Relaxed crystal structures

Lu2Mo4O15 (P21/c), relaxed in HSE06:
{"group": "P2_1/c", "cell": {"a": 6.843, "b": 9.493, "c": 10.541, "beta": 104.66}, "sites": [["Lu", "4e", 0.2931, 0.0237, 0.7254], ["Mo", "4e", 0.1194, 0.0927, 0.1566], ["Mo", "4e", 0.4227, 0.7427, 0.9913], ["O", "2a", 0, 0, 0], ["O", "4e", 0.0391, 0.0263, 0.2881], ["O", "4e", 0.1161, 0.2255, 0.6506], ["O", "4e", 0.2654, 0.6373, 0.3835], ["O", "4e", 0.2845, 0.6505, 0.0832], ["O", "4e", 0.3717, 0.0488, 0.1867], ["O", "4e", 0.3845, 0.1654, 0.8991], ["O", "4e", 0.4693, 0.1268, 0.5992]]}

CaMo5O8 (P21/c), relaxed in HSE06:
{"group": "P2_1/c", "cell": {"a": 7.494, "b": 9.064, "c": 9.962, "beta": 110.25}, "sites": [["Ca", "4e", 0.2326, 0.0019, 0.4789], ["Mo", "4e", 0.1098, 0.6121, 0.4845], ["Mo", "4e", 0.1183, 0.1145, 0.8181], ["Mo", "4e", 0.3125, 0.6345, 0.303], ["Mo", "4e", 0.3253, 0.1264, 0.1122], ["Mo", "4e", 0.5002, 0.6226, 0.587], ["O", "4e", 0.0994, 0.5096, 0.1593], ["O", "4e", 0.0993, 0.2551, 0.4775], ["O", "4e", 0.1067, 0.7355, 0.8326], ["O", "4e", 0.1163, 0.0023, 0.1678], ["O", "4e", 0.2945, 0.2513, 0.2786], ["O", "4e", 0.3007, 0.7489, 0.1198], ["O", "4e", 0.4844, -0.0015, 0.7368], ["O", "4e", 0.4921, 0.2221, 0.5612]]}

SmMoO4Cl (C2/m), relaxed in HSE06:
{"group": "C2/m", "cell": {"a": 10.368, "b": 7.389, "c": 6.929, "beta": 106.72}, "sites": [["Sm", "4i", 0.2236, 0, 0.115], ["Mo", "4i", 0.3621, 0, 0.7324], ["O", "4i", 0.2944, 0, 0.4734], ["O", "4i", 0.4635, 0, 0.2074], ["O", "8j", 0.1965, 0.3151, 0.1521], ["Cl", "4i", 0.0113, 0, 0.7651]]}

SmMoO4F (P21/c), relaxed in HSE06:
{"group": "P2_1/c", "cell": {"a": 5.287, "b": 12.501, "c": 6.793, "beta": 112.59}, "sites": [["Sm", "4e", 0.1389, 0.0532, 0.2994], ["Mo", "4e", 0.4228, 0.1423, 0.8706], ["O", "4e", 0.1962, 0.0673, 0.9585], ["O", "4e", 0.2706, 0.6516, 0.4155], ["O", "4e", 0.3089, 0.2282, 0.2955], ["O", "4e", 0.49, 0.0696, 0.6678], ["F", "4e", 0.0525, 0.5975, 0.9651]]}

BaMo3O10 (P21/c), relaxed in HSE06:
{"group": "P2_1/c", "cell": {"a": 7.213, "b": 7.527, "c": 15.247, "beta": 105.93}, "sites": [["Ba", "4e", 0.1688, 0.1329, 0.3174], ["Mo", "4e", 0.2909, 0.1366, 0.601], ["Mo", "4e", 0.3387, 0.6466, 0.6358], ["Mo", "4e", 0.3482, 0.6264, 0.4144], ["O", "4e", 0.1208, 0.1516, 0.6606], ["O", "4e", 0.1282, 0.6105, 0.6643], ["O", "4e", 0.1602, 0.1306, 0.4907], ["O", "4e", 0.1848, 0.6118, 0.3108], ["O", "4e", 0.2094, 0.6389, 0.4932], ["O", "4e", 0.3472, 0.6121, 0.1201], ["O", "4e", 0.3753, 0.1187, 0.1146], ["O", "4e", 0.4284, 0.1131, 0.9282], ["O", "4e", 0.4297, 0.6399, 0.9108], ["O", "4e", 0.4912, 0.1386, 0.7599]]}

SrMo5O8 (P21/c), relaxed in HSE06:
{"group": "P2_1/c", "cell": {"a": 7.503, "b": 9.155, "c": 9.952, "beta": 109.38}, "sites": [["Sr", "4e", 0.2444, 0.0025, 0.464], ["Mo", "4e", 0.11, 0.6111, 0.4837], ["Mo", "4e", 0.122, 0.1151, 0.8191], ["Mo", "4e", 0.3143, 0.6322, 0.3022], ["Mo", "4e", 0.3244, 0.1256, 0.1119], ["Mo", "4e", 0.4982, 0.6217, 0.5867], ["O", "4e", 0.0984, 0.2415, 0.9788], ["O", "4e", 0.1031, 0.7414, 0.8285], ["O", "4e", 0.1057, 0.5074, 0.1624], ["O", "4e", 0.1136, 0.0022, 0.1669], ["O", "4e", 0.2988, 0.2503, 0.2812], ["O", "4e", 0.2991, 0.7517, 0.1202], ["O", "4e", 0.4906, -0.0017, 0.7376], ["O", "4e", 0.4947, 0.2249, 0.5626]]}

ZrMoO5 (C2/c), relaxed in HSE06:
{"group": "C2/c", "cell": {"a": 8.006, "b": 8.791, "c": 7.776, "beta": 116.77}, "sites": [["Zr", "4a", 0, 0, 0], ["Mo", "4e", 0, 0.3577, 0.25], ["O", "4e", 0, 0.9554, 0.25], ["O", "8f", 0.0185, 0.2385, 0.0791], ["O", "8f", 0.2004, 0.471, 0.3627]]}

Pr2Mo4O15 (P-1), relaxed in HSE06:
{"group": "P-1", "cell": {"a": 7.474, "b": 7.601, "c": 11.834, "alpha": 88.94, "beta": 84.58, "gamma": 84.22}, "sites": [["Pr", "2i", 0.1812, 0.0848, 0.224], ["Pr", "2i", 0.249, 0.5829, 0.7759], ["Mo", "2i", 0.0587, 0.7426, 0.4717], ["Mo", "2i", 0.2325, 0.5654, 0.1278], ["Mo", "2i", 0.2713, 0.0688, 0.8707], ["Mo", "2i", 0.4038, 0.3321, 0.471], ["O", "2i", 0.0801, 0.4068, 0.1795], ["O", "2i", 0.0766, 0.7365, 0.6186], ["O", "2i", 0.1143, 0.9382, 0.4047], ["O", "2i", 0.1445, 0.9049, 0.8166], ["O", "2i", 0.1716, 0.7757, 0.1836], ["O", "2i", 0.1669, 0.2999, 0.5576], ["O", "2i", 0.2028, 0.5715, 0.4122], ["O", "2i", 0.2148, 0.0915, 0.0156], ["O", "2i", 0.2281, 0.5844, 0.9817], ["O", "2i", 0.2289, 0.2762, 0.8068], ["O", "2i", 0.3566, 0.2311, 0.3483], ["O", "2i", 0.4198, 0.528, 0.5949], ["O", "2i", 0.448, 0.485, 0.1602], ["O", "2i", 0.4732, 0.8254, 0.4627], ["O", "2i", 0.5019, 0.0061, 0.1571]]}

TmMoO4F (P21/c), relaxed in HSE06:
{"group": "P2_1/c", "cell": {"a": 5.149, "b": 12.158, "c": 6.57, "beta": 113.16}, "sites": [["Tm", "4e", 0.1392, 0.0507, 0.3004], ["Mo", "4e", 0.4215, 0.1434, 0.8705], ["O", "4e", 0.1907, 0.0654, 0.962], ["O", "4e", 0.2627, 0.6525, 0.4063], ["O", "4e", 0.3075, 0.2227, 0.2965], ["O", "4e", 0.4974, 0.069, 0.6633], ["F", "4e", 0.0416, 0.5975, 0.9627]]}

NdY3Mo8O30 (P1), relaxed in HSE06:
{"group": "P1", "cell": {"a": 6.965, "b": 9.628, "c": 10.707, "alpha": 89.95, "beta": 75.06, "gamma": 90.17}, "sites": [["Nd", "1a", 0.0013, -0.0013, 0.0015], ["Y", "1a", 0.5807, 0.0464, 0.5518], ["Y", "1a", 0.585, 0.4992, 0.0535], ["Y", "1a", 0.9925, 0.5488, 0.5036], ["Mo", "1a", 0.1651, 0.9315, 0.4353], ["Mo", "1a", 0.1706, 0.6079, 0.9327], ["Mo", "1a", 0.4113, 0.1178, 0.1289], ["Mo", "1a", 0.4063, 0.43, 0.6212], ["Mo", "1a", 0.7086, 0.7633, 0.2898], ["Mo", "1a", 0.7055, 0.7792, 0.7847], ["Mo", "1a", 0.858, 0.2692, 0.7668], ["Mo", "1a", 0.8691, 0.2824, 0.2702], ["O", "1a", 0.0023, 0.3768, 0.3598], ["O", "1a", -0.0004, 0.1795, 0.8532], ["O", "1a", 0.0124, 0.3875, 0.6602], ["O", "1a", 0.0302, 0.1661, 0.166], ["O", "1a", 0.1696, 0.7524, 0.4266], ["O", "1a", 0.1793, 0.787, 0.9248], ["O", "1a", 0.2521, 0.5435, 0.0611], ["O", "1a", 0.2488, 0.994, 0.5637], ["O", "1a", 0.2856, 0.0249, 0.2821], ["O", "1a", 0.2861, 0.5157, 0.7786], ["O", "1a", 0.3248, 0.5005, 0.495], ["O", "1a", 0.3418, 0.0528, 0.9962], ["O", "1a", 0.3988, 0.2508, 0.6222], ["O", "1a", 0.4092, 0.2969, 0.1334], ["O", "1a", 0.5563, 0.8849, 0.3931], ["O", "1a", 0.5564, 0.6579, 0.8914], ["O", "1a", 0.5683, 0.8709, 0.6958], ["O", "1a", 0.5754, 0.6728, 0.1969], ["O", "1a", 0.6581, 0.0738, 0.103], ["O", "1a", 0.6543, 0.4725, 0.5923], ["O", "1a", 0.6708, 0.3579, 0.879], ["O", "1a", 0.6812, 0.1897, 0.379], ["O", "1a", 0.749, 0.1539, 0.6798], ["O", "1a", 0.7617, 0.3938, 0.1795], ["O", "1a", 0.8105, 0.8937, 0.8739], ["O", "1a", 0.8091, 0.6493, 0.3819], ["O", "1a", 0.8973, 0.6914, 0.6756], ["O", "1a", 0.9046, 0.8507, 0.1838], ["O", "1a", 0.9212, 0.5672, 0.9648], ["O", "1a", 0.9172, 0.975, 0.468]]}

DyMoO4Br (P-1), relaxed in HSE06:
{"group": "P-1", "cell": {"a": 6.969, "b": 7.251, "c": 10.852, "alpha": 103.11, "beta": 107.79, "gamma": 95.09}, "sites": [["Dy", "2i", 0.1228, 0.3377, 0.2331], ["Dy", "2i", 0.1686, 0.0967, 0.73], ["Mo", "2i", 0.2242, 0.8183, 0.1345], ["Mo", "2i", 0.272, 0.5811, 0.6276], ["O", "2i", 0.0939, 0.0098, 0.1872], ["O", "2i", 0.1491, 0.6314, 0.1963], ["O", "2i", 0.1566, 0.7722, 0.7012], ["O", "2i", 0.1524, 0.742, 0.961], ["O", "2i", 0.1741, 0.5028, 0.4524], ["O", "2i", 0.224, 0.392, 0.6942], ["O", "2i", 0.466, 0.3513, 0.3274], ["O", "2i", 0.5123, 0.1108, 0.7971], ["Br", "2i", 0.2353, -0.0097, 0.4779], ["Br", "2i", 0.3104, 0.2788, 0.014]]}

LuMoO4Cl (P-1), relaxed in HSE06:
{"group": "P-1", "cell": {"a": 5.916, "b": 6.447, "c": 6.897, "alpha": 73.9, "beta": 77.76, "gamma": 71.07}, "sites": [["Lu", "2i", 0.243, 0.1996, 0.3665], ["Mo", "2i", 0.3753, 0.357, 0.7675], ["O", "2i", 0.0956, 0.5214, 0.6937], ["O", "2i", 0.3457, 0.251, 0.0287], ["O", "2i", 0.4282, 0.4767, 0.2961], ["O", "2i", 0.4761, 0.1349, 0.6302], ["Cl", "2i", 0.0069, 0.0309, 0.7257]]}
